Relaxed point defects in LaPrAl2O6 (I-42m)

Each is one defect in a periodic cell, named by the atoms that it adds and removes. Nearby atoms may have rearranged, and its site needn't be the most stable one. Unless it was free, the lattice is the bulk crystal's, which may come from another functional.

One O vacancy (Al16La8O47Pr8), relaxed in r2SCAN:
79
Lattice="-10.6734 0 0 0 -10.6734 0 5.3367 5.3367 7.5985" pbc="T T T"
La -10.662 -10.662 0.012
Pr -8.007 -8.007 0.022
Pr -2.66 -8.004 0.003
O -5.434 -7.915 -0.001
O -0.085 -7.93 0.007
O -7.915 -5.434 -0.001
Pr -8.004 -2.66 0.003
Pr -2.659 -2.659 0.004
O -7.93 -0.085 0.007
O -4.135 -4.135 1.769
O 1.209 -4.119 1.771
O -4.119 1.209 1.771
O -6.803 -9.208 1.888
O -1.437 -9.223 1.888
Al -5.33 -8 1.898
Al -0.009 -7.983 1.903
O -9.208 -6.803 1.888
O -3.863 -6.809 1.887
Al -8 -5.33 1.898
Al -2.67 -5.337 1.896
O -6.809 -3.863 1.887
O -1.471 -3.87 1.885
Al -5.337 -2.67 1.896
Al -0.008 -2.667 1.898
O -3.87 -1.471 1.885
O -9.223 -1.437 1.888
Al -7.983 -0.009 1.903
Al -2.667 -0.008 1.898
O -6.536 -6.536 2.04
O -1.201 -6.537 2.039
O -6.537 -1.201 2.039
O -1.207 -1.207 2.041
La -8.016 -8.016 3.78
Pr -5.33 -5.33 3.807
Pr 0.009 -5.324 3.809
O -2.772 -5.244 3.795
O 2.562 -5.238 3.795
O -5.244 -2.772 3.795
O 0.094 -2.778 3.796
La -2.668 -2.668 3.796
La 2.661 -2.67 3.799
Pr -5.324 0.009 3.809
Pr 0.021 0.021 3.783
O -2.778 0.094 3.796
O 2.569 0.093 3.793
O -5.238 2.562 3.795
O 0.093 2.569 3.793
La -2.67 2.661 3.799
O -1.468 -1.468 5.572
O 3.875 -1.468 5.58
O -1.468 3.875 5.58
O 3.868 3.868 5.566
O -4.139 -6.533 5.687
O 1.193 -6.532 5.687
Al -2.672 -5.332 5.693
Al 2.673 -5.34 5.697
O -6.533 -4.139 5.687
O -1.195 -4.144 5.685
Al -5.332 -2.672 5.693
Al -0.003 -2.663 5.697
O -4.144 -1.195 5.685
O 1.203 -1.201 5.684
Al -2.663 -0.003 5.697
Al 2.669 0 5.703
O -6.532 1.193 5.687
O -1.201 1.203 5.684
Al -5.34 2.673 5.697
Al 0 2.669 5.703
O -3.865 -3.865 5.833
O 1.472 -3.866 5.84
O -3.866 1.472 5.84
O 1.47 1.47 5.839
La 0.001 -5.334 7.589
O 2.763 -0.106 7.596
La -5.334 0.001 7.589
La -0.005 -0.005 7.586
O -0.106 2.763 7.596
O 5.233 2.761 7.597
O 2.761 5.233 7.597
